Relaxed structures from a DFT study of Zr in place of Ga at the 180° domain wall on (21-30) in wurtzite GaN

They can include metastable forms and reference structures, such as a clean host or a free molecule. Learned potentials proposed many of the starting structures, and made any amorphous part.

The defect with the wall at one place (Ga107N108Zr, charge +1), relaxed in r2SCAN+rVV10:
216
Lattice="10.3488 0 0 0 8.4054 0 -0.0001 2.9988 28.1843" pbc="T T T"
N 2.775 0.242 0.396
N 7.948 0.244 0.4
Ga 4.75 0.259 0.411
Ga 9.922 0.259 0.418
N 0.187 2.029 0.749
N 5.36 2.03 0.747
Ga 2.163 2.01 0.755
Ga 7.335 2.012 0.756
N 2.77 5.656 1.445
N 7.944 5.657 1.446
Ga 4.749 5.661 1.461
Ga 9.923 5.661 1.465
N 0.203 7.449 1.767
Ga 2.141 7.441 1.757
N 5.377 7.45 1.764
Ga 7.314 7.441 1.759
N 2.786 2.65 2.459
Ga 4.727 2.648 2.457
Ga 9.902 2.649 2.458
N 7.96 2.65 2.46
N 0.2 4.44 2.806
Ga 2.142 4.445 2.799
N 5.374 4.44 2.805
Ga 7.316 4.446 2.8
N 2.782 8.051 3.491
Ga 4.728 8.055 3.501
N 7.956 8.051 3.492
Ga 9.902 8.054 3.503
N 0.195 1.446 3.842
Ga 2.143 1.442 3.844
N 5.369 1.447 3.842
Ga 7.317 1.443 3.845
N 2.782 5.045 4.532
Ga 4.729 5.046 4.538
N 7.957 5.046 4.533
Ga 9.903 5.046 4.539
N 0.196 6.846 4.876
Ga 2.145 6.847 4.875
N 5.37 6.846 4.876
Ga 7.319 6.847 4.875
N 2.783 2.045 5.575
Ga 4.732 2.045 5.576
N 7.957 2.046 5.575
Ga 9.907 2.045 5.575
N 0.195 3.846 5.918
Ga 2.142 3.846 5.911
N 5.37 3.846 5.918
Ga 7.316 3.846 5.912
N 2.782 7.445 6.609
Ga 4.73 7.45 6.606
N 7.957 7.446 6.608
Ga 9.904 7.449 6.604
Ga 2.141 0.837 6.949
Ga 7.315 0.838 6.949
N 0.194 0.84 6.958
N 5.369 0.841 6.96
Ga 9.904 4.446 7.649
N 2.787 4.452 7.645
N 7.961 4.452 7.646
Ga 4.729 4.446 7.651
N 0.199 6.242 7.988
Ga 2.14 6.243 7.992
N 5.373 6.242 7.991
Ga 7.314 6.244 7.991
N 2.79 1.441 8.687
N 7.964 1.442 8.687
Ga 4.728 1.45 8.694
Ga 9.903 1.45 8.692
N 0.184 3.234 9.002
Ga 2.163 3.23 8.987
N 5.356 3.236 9.006
Ga 7.335 3.231 8.988
N 2.774 6.862 9.703
Ga 4.75 6.881 9.695
N 7.947 6.864 9.701
Ga 9.922 6.882 9.688
Ga 2.163 8.632 10.04
Ga 7.335 8.634 10.04
N 0.188 8.649 10.052
N 5.361 8.65 10.056
N 2.227 3.842 10.838
N 7.401 3.843 10.837
Ga 0.252 3.858 10.831
Ga 5.426 3.86 10.837
Ga 2.841 5.611 11.179
N 4.816 5.63 11.187
Ga 8.013 5.613 11.175
N 9.989 5.628 11.174
Ga 0.253 9.261 11.884
N 2.232 9.256 11.888
Ga 5.428 9.262 11.89
N 7.407 9.257 11.887
Ga 2.864 2.636 12.183
N 4.802 2.646 12.209
Ga 8.036 2.636 12.182
N 9.975 2.645 12.2
Ga 0.281 6.252 12.86
N 2.221 6.251 12.898
Ga 5.453 6.251 12.882
N 7.393 6.252 12.894
Ga 2.867 8.046 13.228
Ga 8.037 8.046 13.226
N 9.981 8.037 13.241
N 4.808 8.042 13.251
Ga 0.282 3.248 13.917
N 2.227 3.246 13.936
N 7.402 3.247 13.935
Ga 5.455 3.25 13.931
Ga 2.87 5.043 14.267
N 4.815 5.049 14.284
Ga 8.039 5.046 14.262
N 9.988 5.05 14.254
Ga 0.284 8.64 14.954
N 2.229 8.644 14.979
Ga 5.456 8.647 14.97
N 7.404 8.644 14.975
Ga 2.871 2.041 15.303
N 4.817 2.043 15.322
Ga 8.037 2.039 15.301
N 9.989 2.029 15.299
Ga 0.29 5.665 15.945
N 2.235 5.647 16.018
Ga 5.455 5.656 15.999
N 7.402 5.658 16.003
N 9.997 7.45 16.369
Ga 2.873 7.453 16.356
N 4.818 7.451 16.368
Ga 8.043 7.454 16.354
Ga 0.292 2.614 17.003
Ga 5.456 2.634 17.048
N 2.237 2.647 17.056
N 7.403 2.633 17.05
N 9.961 4.418 17.294
Ga 2.911 4.439 17.371
N 4.849 4.448 17.406
Ga 7.997 4.436 17.357
N 2.237 8.049 18.104
Ga 0.292 8.102 18.076
Ga 5.458 8.056 18.09
N 7.406 8.06 18.092
Ga 2.876 9.856 18.447
N 4.819 9.853 18.45
Ga 8.043 9.859 18.444
N 9.999 9.886 18.446
Zr 0.234 5.047 19.142
N 2.298 5.046 19.142
Ga 5.477 5.045 19.143
N 7.466 5.045 19.142
Ga 2.912 6.88 19.499
N 4.85 6.851 19.493
Ga 7.998 6.894 19.503
N 9.964 6.967 19.516
Ga 0.291 10.399 20.212
N 2.237 10.448 20.188
Ga 5.457 10.435 20.188
N 7.406 10.432 20.186
N 4.849 3.845 20.534
Ga 2.911 3.827 20.561
Ga 7.997 3.818 20.572
N 9.962 3.775 20.624
N 2.237 7.445 21.226
Ga 5.456 7.449 21.247
N 7.403 7.449 21.243
Ga 0.292 7.476 21.284
N 4.819 9.25 21.579
Ga 8.04 9.248 21.596
Ga 2.876 9.25 21.592
N 9.991 9.25 21.607
Ga 0.29 4.431 22.344
N 2.235 4.441 22.268
Ga 5.455 4.446 22.29
N 7.401 4.445 22.285
Ga 2.872 6.245 22.63
N 4.817 6.245 22.618
Ga 8.042 6.245 22.632
N 9.995 6.238 22.62
N 2.229 9.848 23.314
Ga 5.453 9.848 23.326
N 7.403 9.849 23.317
Ga 0.282 9.852 23.348
Ga 2.873 3.24 23.672
N 4.816 3.245 23.659
Ga 8.04 3.241 23.678
N 9.988 3.24 23.692
N 2.227 6.842 24.349
Ga 0.28 6.847 24.372
Ga 5.454 6.848 24.361
N 7.403 6.843 24.352
Ga 2.87 8.64 24.705
N 4.815 8.645 24.699
Ga 8.041 8.641 24.708
N 9.988 8.642 24.707
Ga 0.28 3.845 25.431
N 2.221 3.85 25.388
Ga 5.451 3.845 25.409
N 7.393 3.85 25.393
N 4.808 5.641 25.733
N 9.981 5.641 25.74
Ga 2.868 5.642 25.752
Ga 8.04 5.642 25.754
N 2.215 9.244 26.427
N 7.389 9.245 26.43
Ga 0.277 9.253 26.457
Ga 5.451 9.254 26.45
Ga 2.843 11.033 26.747
N 4.821 11.039 26.748
Ga 8.014 11.034 26.751
N 9.995 11.036 26.76
N 2.228 6.26 27.447
N 7.402 6.261 27.448
Ga 0.252 6.28 27.459
Ga 5.427 6.279 27.453
Ga 2.84 8.03 27.797
N 4.814 8.048 27.796
Ga 8.013 8.031 27.799
N 9.988 8.047 27.801

The defect with the wall at one place (Ga107N108Zr, charge +1), relaxed in r2SCAN+rVV10:
216
Lattice="10.3488 0 0 0 8.4054 0 -0.0001 2.9988 28.1843" pbc="T T T"
N 2.788 0.243 0.387
N 7.961 0.242 0.387
Ga 4.762 0.259 0.387
Ga 9.937 0.258 0.381
N 0.199 2.028 0.724
Ga 2.175 2.012 0.725
N 5.373 2.029 0.736
Ga 7.347 2.01 0.728
N 2.781 5.657 1.437
Ga 4.76 5.661 1.44
N 7.956 5.655 1.438
Ga 9.935 5.661 1.434
N 0.213 7.449 1.749
Ga 2.152 7.441 1.731
Ga 7.324 7.44 1.732
N 5.386 7.451 1.758
Ga 4.735 2.65 2.431
N 2.795 2.651 2.444
N 7.967 2.65 2.448
Ga 9.907 2.651 2.41
N 0.207 4.436 2.79
Ga 2.151 4.445 2.775
N 5.38 4.441 2.8
Ga 7.321 4.446 2.777
N 2.786 8.052 3.484
Ga 4.733 8.055 3.48
N 7.961 8.051 3.485
Ga 9.906 8.052 3.466
N 0.2 1.449 3.803
Ga 2.15 1.445 3.811
N 5.373 1.448 3.833
Ga 7.318 1.443 3.816
N 2.784 5.043 4.525
Ga 4.732 5.046 4.52
N 7.959 5.044 4.528
Ga 9.903 5.039 4.503
N 0.199 6.834 4.848
Ga 2.151 6.843 4.851
N 5.371 6.848 4.871
Ga 7.317 6.845 4.853
Ga 4.732 2.055 5.548
Ga 9.898 2.064 5.495
N 7.953 2.046 5.568
N 2.786 2.057 5.553
N 0.191 3.849 5.919
N 5.37 3.85 5.918
Ga 2.145 3.853 5.904
Ga 7.315 3.852 5.906
N 2.785 7.437 6.6
Ga 4.732 7.438 6.597
Ga 9.895 7.419 6.552
N 7.95 7.452 6.605
N 0.227 0.818 6.844
Ga 2.191 0.835 6.907
Ga 7.276 0.838 6.92
N 5.338 0.847 6.955
N 2.781 4.459 7.641
Ga 4.729 4.455 7.639
Ga 9.896 4.502 7.625
N 7.951 4.449 7.654
N 0.189 6.285 7.996
Ga 2.144 6.258 7.994
N 5.368 6.252 7.999
Ga 7.311 6.256 7.996
N 2.722 1.445 8.692
Ga 4.711 1.445 8.692
N 7.888 1.445 8.692
Zr 9.951 1.447 8.691
N 5.337 3.251 9.042
Ga 7.275 3.279 9.049
Ga 2.189 3.292 9.052
N 0.224 3.365 9.065
N 2.781 6.831 9.735
Ga 4.73 6.834 9.737
N 7.95 6.848 9.737
Ga 9.896 6.798 9.761
Ga 2.19 8.623 10.121
N 5.337 8.649 10.084
Ga 7.275 8.631 10.111
N 0.225 8.581 10.172
N 2.785 3.848 10.792
Ga 4.731 3.849 10.796
N 7.95 3.844 10.776
Ga 9.895 3.875 10.833
Ga 2.148 5.648 11.145
N 5.368 5.649 11.128
Ga 7.311 5.649 11.141
N 0.197 5.65 11.156
N 2.786 9.249 11.834
N 7.952 9.245 11.817
Ga 4.732 9.25 11.84
Ga 9.898 9.236 11.893
N 0.192 2.638 12.169
Ga 2.146 2.644 12.181
N 5.371 2.644 12.167
Ga 7.315 2.644 12.18
N 2.784 6.249 12.866
Ga 4.734 6.247 12.876
N 7.958 6.247 12.863
Ga 9.906 6.251 12.897
N 0.2 8.044 13.241
Ga 2.147 8.046 13.227
N 5.371 8.049 13.209
Ga 7.314 8.045 13.221
N 2.784 3.242 13.901
Ga 4.733 3.247 13.911
N 7.961 3.241 13.898
Ga 9.907 3.247 13.921
N 5.372 5.044 14.248
N 0.2 5.041 14.256
Ga 2.147 5.04 14.257
Ga 7.318 5.039 14.255
N 2.794 8.655 14.942
N 7.966 8.654 14.938
Ga 4.736 8.649 14.959
Ga 9.908 8.649 14.98
N 0.206 2.04 15.289
Ga 2.148 2.041 15.303
N 5.379 2.04 15.283
Ga 7.32 2.041 15.301
N 2.798 5.644 15.979
N 7.972 5.643 15.977
Ga 4.737 5.653 16
Ga 9.911 5.652 16.007
N 0.193 7.435 16.309
Ga 2.173 7.433 16.3
N 5.367 7.438 16.298
Ga 7.345 7.432 16.296
N 2.786 2.66 16.998
Ga 4.761 2.678 17.003
N 7.96 2.659 16.996
Ga 9.935 2.679 17.008
Ga 2.175 4.43 17.349
N 5.374 4.447 17.346
Ga 7.348 4.429 17.347
N 0.2 4.446 17.351
N 2.241 8.046 18.133
N 7.414 8.045 18.13
Ga 5.439 8.063 18.145
Ga 0.266 8.062 18.152
Ga 2.853 9.815 18.49
N 4.828 9.833 18.48
Ga 8.025 9.813 18.489
N 10.001 9.832 18.483
Ga 0.266 5.059 19.198
N 2.245 5.055 19.18
Ga 5.439 5.059 19.195
N 7.419 5.054 19.178
Ga 2.874 6.839 19.492
N 4.812 6.848 19.498
Ga 8.047 6.839 19.491
N 9.985 6.847 19.501
Ga 0.287 10.452 20.192
N 2.228 10.454 20.193
Ga 5.462 10.452 20.191
N 7.403 10.453 20.193
Ga 2.873 3.844 20.533
N 4.815 3.838 20.539
Ga 8.047 3.843 20.533
N 9.989 3.838 20.54
N 2.233 7.449 21.226
N 7.407 7.449 21.225
Ga 0.287 7.452 21.237
Ga 5.461 7.453 21.235
Ga 2.872 9.246 21.578
Ga 8.046 9.246 21.578
N 9.994 9.25 21.576
N 4.82 9.25 21.576
Ga 0.286 4.444 22.273
N 2.232 4.444 22.267
Ga 5.46 4.444 22.272
N 7.407 4.444 22.266
Ga 2.87 6.245 22.609
N 4.819 6.244 22.61
Ga 8.044 6.245 22.608
N 9.993 6.244 22.61
Ga 0.283 9.848 23.309
N 2.232 9.849 23.309
Ga 5.457 9.848 23.309
N 7.406 9.849 23.308
Ga 2.873 3.244 23.645
Ga 8.047 3.244 23.645
N 4.82 3.244 23.652
N 9.994 3.244 23.651
Ga 0.285 6.848 24.338
N 2.232 6.844 24.342
Ga 5.459 6.848 24.34
N 7.407 6.843 24.343
Ga 2.874 8.641 24.683
N 4.82 8.644 24.694
Ga 8.048 8.641 24.683
N 9.995 8.644 24.692
Ga 0.285 3.844 25.384
Ga 5.46 3.844 25.385
N 7.402 3.85 25.379
N 2.228 3.85 25.379
Ga 2.875 5.642 25.725
N 4.816 5.64 25.725
Ga 8.049 5.641 25.726
N 9.99 5.64 25.722
N 2.225 9.246 26.421
N 7.399 9.244 26.421
Ga 0.286 9.254 26.426
Ga 5.461 9.254 26.428
Ga 2.853 11.034 26.722
N 4.832 11.039 26.74
Ga 8.026 11.034 26.721
N 10.005 11.038 26.736
Ga 0.267 6.281 27.422
N 2.242 6.263 27.435
Ga 5.439 6.279 27.429
N 7.415 6.26 27.437
Ga 2.853 8.032 27.773
N 4.828 8.048 27.79
Ga 8.025 8.03 27.773
N 10 8.047 27.786

The defect with the wall at one place (Ga107N108Zr, charge +1), relaxed in r2SCAN+rVV10:
216
Lattice="10.3488 0 0 0 8.4054 0 -0.0001 2.9988 28.1843" pbc="T T T"
N 2.781 0.243 0.389
N 7.955 0.243 0.39
Ga 4.755 0.259 0.396
Ga 9.929 0.259 0.396
N 0.193 2.028 0.74
Ga 2.168 2.011 0.741
N 5.367 2.029 0.74
Ga 7.342 2.011 0.741
N 2.776 5.657 1.438
Ga 4.755 5.66 1.447
N 7.95 5.657 1.439
Ga 9.93 5.661 1.446
Ga 2.147 7.441 1.742
Ga 7.321 7.441 1.743
N 0.209 7.449 1.756
N 5.383 7.45 1.757
Ga 4.733 2.648 2.443
Ga 9.907 2.648 2.441
N 2.792 2.65 2.452
N 7.966 2.65 2.453
N 0.206 4.44 2.795
Ga 2.148 4.445 2.783
N 5.38 4.44 2.798
Ga 7.322 4.446 2.784
N 2.787 8.05 3.485
Ga 4.734 8.054 3.487
N 7.962 8.051 3.485
Ga 9.908 8.054 3.485
N 0.201 1.445 3.832
Ga 2.148 1.442 3.829
N 5.375 1.446 3.835
Ga 7.322 1.442 3.829
N 2.788 5.046 4.524
Ga 4.735 5.046 4.523
N 7.962 5.046 4.524
Ga 9.908 5.046 4.518
N 0.201 6.845 4.867
Ga 2.151 6.846 4.86
N 5.375 6.846 4.871
Ga 7.324 6.847 4.861
N 2.788 2.045 5.567
Ga 4.738 2.044 5.562
N 7.963 2.045 5.568
Ga 9.912 2.043 5.557
N 0.202 3.844 5.9
Ga 2.148 3.845 5.894
N 5.375 3.845 5.91
Ga 7.32 3.845 5.894
N 2.787 7.444 6.603
Ga 4.735 7.449 6.594
N 7.962 7.445 6.604
Ga 9.909 7.449 6.589
N 0.199 0.84 6.949
Ga 2.146 0.836 6.933
Ga 7.321 0.837 6.936
N 5.375 0.841 6.954
Ga 4.736 4.447 7.635
Ga 9.907 4.447 7.618
N 2.794 4.452 7.635
N 7.966 4.452 7.636
N 0.203 6.237 7.98
Ga 2.145 6.242 7.98
N 5.378 6.242 7.988
Ga 7.318 6.243 7.98
N 2.798 1.44 8.679
Ga 4.736 1.449 8.681
N 7.969 1.443 8.685
Ga 9.906 1.449 8.673
N 0.196 3.236 8.97
Ga 2.177 3.229 8.969
N 5.357 3.237 9
Ga 7.336 3.234 8.972
N 2.777 6.856 9.699
Ga 4.753 6.878 9.687
N 7.951 6.861 9.698
Ga 9.922 6.875 9.672
N 0.201 8.636 10.027
Ga 2.178 8.628 10.024
Ga 7.335 8.63 10.03
N 5.361 8.648 10.053
N 2.229 3.842 10.834
Ga 0.254 3.882 10.769
Ga 5.428 3.869 10.825
N 7.399 3.858 10.824
Ga 2.845 5.615 11.182
N 4.816 5.634 11.191
Ga 8.012 5.623 11.182
N 9.994 5.637 11.192
Ga 0.256 9.231 11.843
N 7.404 9.246 11.884
N 2.235 9.259 11.882
Ga 5.428 9.25 11.889
Ga 7.991 2.629 12.147
N 9.943 2.619 12.087
Ga 2.903 2.629 12.158
N 4.832 2.649 12.208
Ga 0.288 6.304 12.872
N 2.225 6.252 12.906
Ga 5.452 6.258 12.887
N 7.394 6.264 12.897
Ga 2.868 8.056 13.242
Ga 8.035 8.058 13.245
N 4.806 8.046 13.256
N 9.985 8.078 13.254
N 2.29 3.246 13.941
Ga 5.473 3.249 13.946
N 7.461 3.247 13.941
Zr 0.229 3.251 13.939
Ga 2.906 5.076 14.3
N 4.844 5.052 14.294
Ga 7.993 5.091 14.305
N 9.959 5.168 14.317
Ga 0.289 8.6 15.017
N 2.232 8.646 14.988
Ga 5.454 8.635 14.993
N 7.401 8.631 14.989
N 4.844 2.044 15.333
Ga 2.904 2.027 15.358
Ga 7.993 2.019 15.371
N 9.96 1.978 15.421
N 2.233 5.645 16.026
Ga 5.452 5.649 16.047
N 7.399 5.649 16.044
Ga 0.289 5.675 16.084
N 4.815 7.449 16.38
Ga 8.036 7.449 16.397
N 9.987 7.45 16.408
Ga 2.872 7.45 16.392
Ga 0.288 2.632 17.143
N 2.233 2.64 17.068
Ga 5.453 2.646 17.09
N 7.399 2.644 17.085
Ga 2.87 4.445 17.43
N 4.814 4.445 17.418
Ga 8.039 4.444 17.432
N 9.993 4.438 17.42
N 2.228 8.047 18.113
Ga 5.453 8.048 18.124
N 7.401 8.049 18.116
Ga 0.282 8.052 18.146
Ga 2.87 9.845 18.476
N 4.815 9.848 18.46
Ga 8.036 9.846 18.482
N 9.986 9.844 18.491
N 2.226 5.045 19.149
Ga 0.279 5.046 19.173
Ga 5.453 5.046 19.163
N 7.402 5.045 19.152
Ga 2.867 6.845 19.51
N 4.814 6.846 19.497
Ga 8.038 6.845 19.512
N 9.987 6.843 19.505
Ga 0.279 10.449 20.226
N 2.226 10.449 20.194
Ga 5.451 10.449 20.205
N 7.398 10.45 20.198
Ga 2.866 3.845 20.546
N 4.813 3.845 20.535
Ga 8.038 3.844 20.549
N 9.986 3.844 20.541
Ga 0.277 7.446 21.247
N 2.225 7.447 21.23
Ga 5.451 7.447 21.24
N 7.399 7.447 21.232
Ga 2.865 9.246 21.588
N 4.812 9.246 21.578
Ga 8.037 9.246 21.59
N 9.985 9.243 21.588
Ga 0.276 4.445 22.282
N 2.224 4.445 22.268
Ga 5.45 4.444 22.277
N 7.398 4.445 22.27
Ga 2.864 6.245 22.623
N 4.812 6.244 22.614
Ga 8.037 6.245 22.624
N 9.985 6.243 22.619
Ga 0.275 9.847 23.326
N 2.224 9.848 23.311
Ga 5.449 9.848 23.32
N 7.398 9.848 23.314
Ga 2.865 3.243 23.655
N 4.812 3.244 23.652
Ga 8.039 3.243 23.657
N 9.986 3.244 23.655
N 2.224 6.843 24.347
N 7.398 6.843 24.348
Ga 0.277 6.847 24.354
Ga 5.451 6.847 24.351
Ga 2.866 8.641 24.695
N 4.812 8.644 24.696
Ga 8.04 8.641 24.696
N 9.986 8.643 24.699
Ga 0.277 3.844 25.396
N 2.219 3.85 25.381
Ga 5.451 3.844 25.394
N 7.394 3.85 25.382
Ga 2.867 5.641 25.738
N 4.808 5.639 25.729
Ga 8.041 5.641 25.739
N 9.982 5.639 25.73
N 2.216 9.245 26.424
N 7.39 9.245 26.425
Ga 0.278 9.254 26.439
Ga 5.452 9.254 26.438
Ga 2.844 11.035 26.732
N 4.823 11.039 26.741
Ga 8.018 11.035 26.733
N 9.997 11.039 26.742
Ga 0.257 6.278 27.44
N 2.232 6.261 27.441
Ga 5.431 6.278 27.44
N 7.406 6.261 27.441
Ga 2.844 8.031 27.784
N 4.819 8.047 27.79
Ga 8.018 8.031 27.784
N 9.992 8.046 27.791

The defect with the wall at one place (Ga107N108Zr, charge +1), relaxed in r2SCAN+rVV10:
216
Lattice="10.3488 0 0 0 8.4054 0 -0.0001 2.9988 28.1843" pbc="T T T"
N 2.78 0.243 0.39
N 7.955 0.243 0.39
Ga 4.755 0.259 0.396
Ga 9.929 0.259 0.396
N 0.193 2.028 0.739
Ga 2.168 2.011 0.74
N 5.367 2.029 0.739
Ga 7.342 2.011 0.74
N 2.776 5.656 1.439
Ga 4.755 5.66 1.447
N 7.95 5.657 1.439
Ga 9.93 5.66 1.446
Ga 2.147 7.441 1.743
Ga 7.321 7.441 1.742
N 0.208 7.449 1.756
N 5.382 7.45 1.757
Ga 4.732 2.648 2.442
Ga 9.907 2.648 2.44
N 2.792 2.65 2.451
N 7.966 2.65 2.451
N 0.206 4.44 2.796
Ga 2.148 4.446 2.786
N 5.379 4.44 2.799
Ga 7.322 4.446 2.784
N 2.787 8.05 3.486
Ga 4.733 8.053 3.487
N 7.961 8.051 3.485
Ga 9.908 8.053 3.485
N 0.201 1.445 3.83
Ga 2.148 1.442 3.827
N 5.375 1.446 3.833
Ga 7.322 1.442 3.827
N 2.788 5.046 4.527
Ga 4.734 5.047 4.524
N 7.962 5.047 4.525
Ga 9.908 5.047 4.519
N 0.201 6.846 4.87
Ga 2.151 6.847 4.862
N 5.375 6.847 4.872
Ga 7.324 6.848 4.861
N 2.788 2.045 5.564
Ga 4.736 2.044 5.557
N 7.962 2.046 5.563
Ga 9.91 2.042 5.553
N 0.202 3.842 5.901
Ga 2.15 3.844 5.901
N 5.374 3.844 5.911
Ga 7.322 3.845 5.897
N 2.787 7.447 6.607
Ga 4.737 7.448 6.599
N 7.962 7.449 6.605
Ga 9.911 7.447 6.595
N 0.2 0.843 6.945
Ga 2.147 0.842 6.934
Ga 7.321 0.843 6.934
N 5.375 0.844 6.95
N 2.786 4.442 7.644
Ga 4.732 4.449 7.63
N 7.961 4.445 7.637
Ga 9.909 4.447 7.612
N 0.199 6.239 7.986
Ga 2.146 6.239 7.973
N 5.373 6.245 7.993
Ga 7.318 6.242 7.971
N 2.792 1.45 8.677
Ga 4.734 1.444 8.675
Ga 9.908 1.441 8.667
N 7.966 1.452 8.678
N 0.205 3.24 9.004
Ga 2.149 3.241 9.022
N 5.374 3.241 9.023
Ga 7.31 3.243 9.005
N 2.793 6.837 9.723
N 7.969 6.848 9.717
Ga 9.907 6.847 9.71
Ga 4.731 6.854 9.72
N 0.198 8.625 10.017
Ga 2.179 8.629 10.011
N 5.357 8.64 10.04
Ga 7.336 8.635 10.013
N 2.786 3.854 10.744
Ga 4.766 3.886 10.724
N 7.932 3.876 10.725
Ga 9.895 3.899 10.664
N 0.189 5.645 11.098
Ga 2.172 5.625 11.078
Ga 7.33 5.649 11.072
N 5.36 5.656 11.095
Ga 0.259 9.229 11.832
N 2.234 9.245 11.873
N 7.404 9.24 11.87
Ga 5.431 9.252 11.874
N 9.97 2.599 12.117
Ga 2.894 2.595 12.203
N 4.86 2.635 12.226
Ga 7.963 2.614 12.178
Ga 0.261 6.315 12.916
N 2.236 6.253 12.93
Ga 5.43 6.269 12.93
N 7.409 6.271 12.919
Ga 2.869 8.044 13.236
Ga 8.037 8.054 13.237
N 4.803 8.055 13.252
N 9.982 8.088 13.252
N 2.293 3.245 13.945
Ga 5.475 3.248 13.941
Zr 0.232 3.252 13.938
N 7.457 3.251 13.945
N 4.838 5.045 14.297
Ga 2.905 5.077 14.294
Ga 7.992 5.096 14.299
N 9.95 5.165 14.321
Ga 0.29 8.605 15.017
N 2.233 8.648 14.985
Ga 5.456 8.64 14.992
N 7.401 8.635 14.984
N 4.845 2.047 15.336
Ga 2.908 2.022 15.365
Ga 7.996 2.017 15.373
N 9.96 1.978 15.423
N 2.233 5.642 16.026
N 7.398 5.648 16.044
Ga 5.453 5.648 16.051
Ga 0.29 5.676 16.088
Ga 2.871 7.449 16.388
N 4.815 7.449 16.376
Ga 8.035 7.449 16.392
N 9.987 7.45 16.405
Ga 0.287 2.632 17.143
N 2.232 2.64 17.07
Ga 5.454 2.646 17.091
N 7.4 2.645 17.086
Ga 2.87 4.445 17.431
N 4.814 4.445 17.419
Ga 8.039 4.446 17.432
N 9.993 4.438 17.42
N 2.228 8.047 18.111
Ga 5.453 8.048 18.122
N 7.401 8.049 18.114
Ga 0.281 8.052 18.145
Ga 2.87 9.844 18.477
N 4.814 9.848 18.46
Ga 8.037 9.846 18.482
N 9.986 9.843 18.492
N 2.226 5.044 19.149
Ga 0.279 5.046 19.174
Ga 5.453 5.046 19.164
N 7.402 5.045 19.152
Ga 2.866 6.845 19.509
N 4.814 6.846 19.496
Ga 8.037 6.846 19.51
N 9.987 6.843 19.504
Ga 0.279 10.449 20.226
N 2.226 10.449 20.194
Ga 5.45 10.449 20.205
N 7.398 10.449 20.198
Ga 2.866 3.844 20.547
N 4.813 3.844 20.535
Ga 8.037 3.844 20.549
N 9.986 3.844 20.541
Ga 0.276 7.446 21.246
N 2.225 7.446 21.229
Ga 5.451 7.447 21.239
N 7.399 7.447 21.231
Ga 2.865 9.245 21.588
N 4.812 9.246 21.578
Ga 8.037 9.246 21.59
N 9.985 9.243 21.588
Ga 0.276 4.445 22.282
N 2.224 4.445 22.268
Ga 5.45 4.444 22.277
N 7.398 4.445 22.27
Ga 2.864 6.245 22.622
N 4.811 6.244 22.614
Ga 8.037 6.245 22.623
N 9.985 6.243 22.618
Ga 0.275 9.847 23.326
N 2.224 9.848 23.312
Ga 5.448 9.848 23.32
N 7.398 9.848 23.313
Ga 2.865 3.243 23.656
N 4.811 3.244 23.653
Ga 8.039 3.243 23.657
N 9.986 3.243 23.655
N 2.224 6.843 24.346
N 7.398 6.844 24.347
Ga 0.276 6.847 24.354
Ga 5.451 6.847 24.351
Ga 2.866 8.641 24.695
N 4.812 8.644 24.696
Ga 8.04 8.641 24.696
N 9.986 8.643 24.7
Ga 0.277 3.844 25.396
N 2.219 3.849 25.381
Ga 5.451 3.844 25.394
N 7.393 3.849 25.382
Ga 2.866 5.641 25.738
N 4.807 5.639 25.728
Ga 8.04 5.641 25.738
N 9.982 5.639 25.73
N 2.216 9.245 26.424
N 7.39 9.245 26.425
Ga 0.278 9.254 26.44
Ga 5.452 9.254 26.438
Ga 2.844 11.034 26.733
N 4.823 11.039 26.741
Ga 8.018 11.035 26.733
N 9.997 11.038 26.742
Ga 0.256 6.278 27.439
N 2.232 6.261 27.44
Ga 5.43 6.278 27.439
N 7.406 6.261 27.44
Ga 2.844 8.03 27.784
N 4.819 8.047 27.791
Ga 8.018 8.03 27.784
N 9.992 8.046 27.791
